Relaxed structures from a DFT study of HfI4 adsorbed on Ru(0001), with a full layer of H in fcc hollows

They can include metastable forms and reference structures, such as a clean host or a free molecule. Learned potentials proposed many of the starting structures, and made any amorphous part.

A slab (H16HfI4Ru64), relaxed in r2SCAN+rVV10 with the first 32 atoms held:
85
Lattice="10.788 0 0 -5.394 9.3427 0 0 0 28" pbc="T T F"
Ru 0 1.557 5
Ru 2.697 1.557 5
Ru 5.394 1.557 5
Ru 8.091 1.557 5
Ru -1.349 3.893 5
Ru 1.349 3.893 5
Ru 4.045 3.893 5
Ru 6.743 3.893 5
Ru -2.697 6.229 5
Ru 0 6.229 5
Ru 2.697 6.229 5
Ru 5.394 6.229 5
Ru -4.045 8.564 5
Ru -1.349 8.564 5
Ru 1.349 8.564 5
Ru 4.045 8.564 5
Ru 1.349 0.779 7.126
Ru 4.045 0.779 7.126
Ru 6.743 0.779 7.126
Ru 9.44 0.779 7.126
Ru 0 3.114 7.126
Ru 2.697 3.114 7.126
Ru 5.394 3.114 7.126
Ru 8.091 3.114 7.126
Ru -1.349 5.45 7.126
Ru 1.349 5.45 7.126
Ru 4.045 5.45 7.126
Ru 6.743 5.45 7.126
Ru -2.697 7.786 7.126
Ru 0 7.786 7.126
Ru 2.697 7.786 7.126
Ru 5.394 7.786 7.126
Ru 0.006 1.554 9.232
Ru 2.702 1.554 9.232
Ru 5.399 1.555 9.233
Ru 8.097 1.555 9.231
Ru -1.344 3.89 9.231
Ru 1.354 3.89 9.232
Ru 4.052 3.89 9.231
Ru 6.748 3.889 9.235
Ru -2.692 6.226 9.232
Ru 0.006 6.225 9.231
Ru 2.702 6.226 9.234
Ru 5.4 6.226 9.227
Ru -4.04 8.562 9.235
Ru -1.343 8.561 9.233
Ru 1.354 8.562 9.234
Ru 4.05 8.56 9.231
Ru 1.358 0.775 11.337
Ru 4.052 0.776 11.338
Ru 6.752 0.775 11.338
Ru 9.446 0.775 11.336
Ru 0.011 3.11 11.337
Ru 2.706 3.107 11.335
Ru 5.403 3.109 11.34
Ru 8.098 3.107 11.336
Ru -1.338 5.447 11.336
Ru 1.353 5.448 11.336
Ru 4.057 5.446 11.335
Ru 6.749 5.447 11.337
Ru -2.688 7.781 11.339
Ru 0.008 7.779 11.339
Ru 2.706 7.781 11.34
Ru 5.401 7.779 11.337
H -1.322 2.321 12.365
H 4.054 2.33 12.378
H 6.747 2.327 12.376
H 1.357 2.351 12.37
H -2.69 4.678 12.359
H -0.001 4.656 12.373
H 2.72 4.662 12.351
H 5.406 4.664 12.377
H -4.035 7.006 12.377
H -1.337 7 12.378
H 1.361 7.009 12.374
H 4.054 6.998 12.377
H -2.675 9.329 12.37
H 0.011 9.337 12.372
H 2.709 9.339 12.377
H 5.39 9.328 12.36
I 1.196 0.628 15.392
I 8.642 3.444 15.42
I 1.957 4.93 15.433
Hf 0.336 2.991 16.279
I 0.338 2.962 18.938

A slab (H16HfI4Ru64), relaxed in r2SCAN+rVV10 with the first 32 atoms held:
85
Lattice="10.788 0 0 -5.394 9.3427 0 0 0 28" pbc="T T F"
Ru 0 1.557 5
Ru 2.697 1.557 5
Ru 5.394 1.557 5
Ru 8.091 1.557 5
Ru -1.349 3.893 5
Ru 1.349 3.893 5
Ru 4.045 3.893 5
Ru 6.743 3.893 5
Ru -2.697 6.229 5
Ru 0 6.229 5
Ru 2.697 6.229 5
Ru 5.394 6.229 5
Ru -4.045 8.564 5
Ru -1.349 8.564 5
Ru 1.349 8.564 5
Ru 4.045 8.564 5
Ru 1.349 0.779 7.126
Ru 4.045 0.779 7.126
Ru 6.743 0.779 7.126
Ru 9.44 0.779 7.126
Ru 0 3.114 7.126
Ru 2.697 3.114 7.126
Ru 5.394 3.114 7.126
Ru 8.091 3.114 7.126
Ru -1.349 5.45 7.126
Ru 1.349 5.45 7.126
Ru 4.045 5.45 7.126
Ru 6.743 5.45 7.126
Ru -2.697 7.786 7.126
Ru 0 7.786 7.126
Ru 2.697 7.786 7.126
Ru 5.394 7.786 7.126
Ru 0.005 1.554 9.234
Ru 2.702 1.554 9.23
Ru 5.399 1.555 9.23
Ru 8.096 1.554 9.232
Ru -1.343 3.89 9.231
Ru 1.353 3.89 9.233
Ru 4.051 3.89 9.23
Ru 6.747 3.89 9.235
Ru -2.692 6.226 9.231
Ru 0.005 6.225 9.229
Ru 2.702 6.226 9.233
Ru 5.399 6.225 9.232
Ru -4.04 8.562 9.234
Ru -1.344 8.561 9.233
Ru 1.354 8.562 9.233
Ru 4.05 8.561 9.234
Ru 1.357 0.774 11.336
Ru 4.051 0.776 11.335
Ru 6.751 0.775 11.335
Ru 9.446 0.776 11.339
Ru 0.007 3.11 11.339
Ru 2.706 3.107 11.335
Ru 5.402 3.11 11.336
Ru 8.099 3.109 11.339
Ru -1.34 5.446 11.336
Ru 1.354 5.448 11.337
Ru 4.054 5.447 11.335
Ru 6.749 5.447 11.339
Ru -2.689 7.781 11.339
Ru 0.008 7.779 11.337
Ru 2.704 7.78 11.34
Ru 5.402 7.78 11.339
H -1.336 2.328 12.379
H 1.359 2.349 12.364
H 4.052 2.33 12.377
H 6.753 2.34 12.368
H -2.687 4.665 12.373
H 0.01 4.665 12.375
H 2.695 4.662 12.355
H 5.412 4.66 12.37
H -4.036 7.005 12.379
H -1.338 7.002 12.375
H 1.359 7.002 12.379
H 4.056 7.005 12.375
H -2.671 9.328 12.365
H 0.001 9.328 12.357
H 2.71 9.335 12.375
H 5.394 9.33 12.368
I 1.532 0.885 15.385
I 5.909 0.948 15.438
I 3.678 4.699 15.441
Hf 3.694 2.169 16.277
I 3.663 2.148 18.936

A slab (H16HfI4Ru64), relaxed in rev-vdW-DF2 with the first 32 atoms held:
85
Lattice="10.8452 0 0 -5.4226 9.3922 0 0 0 28.1484" pbc="T T F"
Ru 0 1.565 5.027
Ru 2.711 1.565 5.027
Ru 5.423 1.565 5.027
Ru 8.134 1.565 5.027
Ru -1.356 3.914 5.027
Ru 1.356 3.914 5.027
Ru 4.066 3.914 5.027
Ru 6.779 3.914 5.027
Ru -2.711 6.262 5.027
Ru 0 6.262 5.027
Ru 2.711 6.262 5.027
Ru 5.423 6.262 5.027
Ru -4.066 8.609 5.027
Ru -1.356 8.609 5.027
Ru 1.356 8.609 5.027
Ru 4.066 8.609 5.027
Ru 1.356 0.783 7.164
Ru 4.066 0.783 7.164
Ru 6.779 0.783 7.164
Ru 9.49 0.783 7.164
Ru 0 3.131 7.164
Ru 2.711 3.131 7.164
Ru 5.423 3.131 7.164
Ru 8.134 3.131 7.164
Ru -1.356 5.479 7.164
Ru 1.356 5.479 7.164
Ru 4.066 5.479 7.164
Ru 6.779 5.479 7.164
Ru -2.711 7.827 7.164
Ru 0 7.827 7.164
Ru 2.711 7.827 7.164
Ru 5.423 7.827 7.164
Ru 0.006 1.562 9.283
Ru 2.716 1.562 9.28
Ru 5.428 1.563 9.279
Ru 8.139 1.562 9.278
Ru -1.351 3.91 9.279
Ru 1.36 3.911 9.281
Ru 4.072 3.91 9.281
Ru 6.783 3.911 9.283
Ru -2.707 6.258 9.279
Ru 0.005 6.259 9.28
Ru 2.716 6.259 9.281
Ru 5.428 6.258 9.28
Ru -4.062 8.608 9.279
Ru -1.35 8.607 9.279
Ru 1.36 8.607 9.283
Ru 4.071 8.607 9.28
Ru 1.363 0.779 11.395
Ru 4.074 0.779 11.395
Ru 6.785 0.78 11.397
Ru 9.495 0.779 11.397
Ru 0.007 3.127 11.398
Ru 2.718 3.127 11.396
Ru 5.429 3.126 11.398
Ru 8.142 3.127 11.396
Ru -1.349 5.475 11.394
Ru 1.362 5.475 11.396
Ru 4.074 5.476 11.396
Ru 6.785 5.475 11.395
Ru -2.704 7.823 11.394
Ru 0.007 7.823 11.395
Ru 2.719 7.822 11.398
Ru 5.429 7.823 11.395
H 5.432 0.006 12.436
H -1.344 2.342 12.444
H 4.074 2.34 12.444
H 6.788 2.346 12.444
H 1.364 2.352 12.439
H -2.692 4.685 12.436
H 0.008 4.694 12.444
H 2.721 4.691 12.442
H 5.424 4.686 12.439
H -1.364 7.031 12.435
H 1.372 7.036 12.439
H 4.08 7.039 12.444
H -4.056 7.059 12.435
H -2.687 9.376 12.436
H 2.718 9.386 12.443
H 5.421 9.381 12.435
I 1.405 0.594 15.51
I 6.91 5.61 15.512
I -0.187 7.869 15.508
Hf -2.713 7.822 16.386
I -2.711 7.823 19.054

A slab (H16HfI4Ru64), relaxed in vdW-DF2 with the first 32 atoms held:
85
Lattice="11.1785 0 0 -5.5893 9.6809 0 0 0 29.0136" pbc="T T F"
Ru 0 1.613 5.181
Ru 2.795 1.613 5.181
Ru 5.589 1.613 5.181
Ru 8.384 1.613 5.181
Ru -1.398 4.034 5.181
Ru 1.398 4.034 5.181
Ru 4.191 4.034 5.181
Ru 6.987 4.034 5.181
Ru -2.795 6.455 5.181
Ru 0 6.455 5.181
Ru 2.795 6.455 5.181
Ru 5.589 6.455 5.181
Ru -4.191 8.874 5.181
Ru -1.398 8.874 5.181
Ru 1.398 8.874 5.181
Ru 4.191 8.874 5.181
Ru 1.398 0.807 7.384
Ru 4.191 0.807 7.384
Ru 6.987 0.807 7.384
Ru 9.782 0.807 7.384
Ru 0 3.227 7.384
Ru 2.795 3.227 7.384
Ru 5.589 3.227 7.384
Ru 8.384 3.227 7.384
Ru -1.398 5.647 7.384
Ru 1.398 5.647 7.384
Ru 4.191 5.647 7.384
Ru 6.987 5.647 7.384
Ru -2.795 8.068 7.384
Ru 0 8.068 7.384
Ru 2.795 8.068 7.384
Ru 5.589 8.068 7.384
Ru 0.006 1.61 9.568
Ru 2.8 1.61 9.566
Ru 5.596 1.611 9.565
Ru 8.39 1.61 9.564
Ru -1.391 4.029 9.565
Ru 1.403 4.031 9.566
Ru 4.198 4.03 9.566
Ru 6.992 4.03 9.568
Ru -2.789 6.45 9.564
Ru 0.006 6.451 9.565
Ru 2.801 6.451 9.566
Ru 5.595 6.45 9.565
Ru -4.187 8.871 9.564
Ru -1.391 8.871 9.564
Ru 1.403 8.871 9.568
Ru 4.197 8.871 9.565
Ru 1.405 0.803 11.744
Ru 4.199 0.803 11.745
Ru 6.993 0.804 11.748
Ru 9.787 0.803 11.748
Ru 0.007 3.224 11.749
Ru 2.802 3.223 11.748
Ru 5.596 3.223 11.749
Ru 8.392 3.223 11.748
Ru -1.39 5.643 11.745
Ru 1.403 5.644 11.748
Ru 4.199 5.644 11.748
Ru 6.993 5.644 11.743
Ru -2.788 8.064 11.743
Ru 0.007 8.063 11.744
Ru 2.802 8.063 11.749
Ru 5.595 8.064 11.746
H 5.596 0.005 12.765
H -1.388 2.415 12.773
H 1.403 2.423 12.768
H 4.197 2.414 12.773
H 6.993 2.419 12.773
H -2.781 4.833 12.764
H 0.005 4.84 12.773
H 2.801 4.837 12.77
H 5.591 4.832 12.768
H -4.183 7.272 12.762
H -1.405 7.251 12.762
H 1.41 7.255 12.768
H 4.202 7.257 12.773
H -2.777 9.668 12.763
H 2.799 9.676 12.772
H 5.588 9.673 12.764
I 1.496 0.583 16.047
I 7.14 5.804 16.047
I -0.202 8.082 16.044
Hf -2.777 8.05 16.947
I -2.776 8.05 19.669
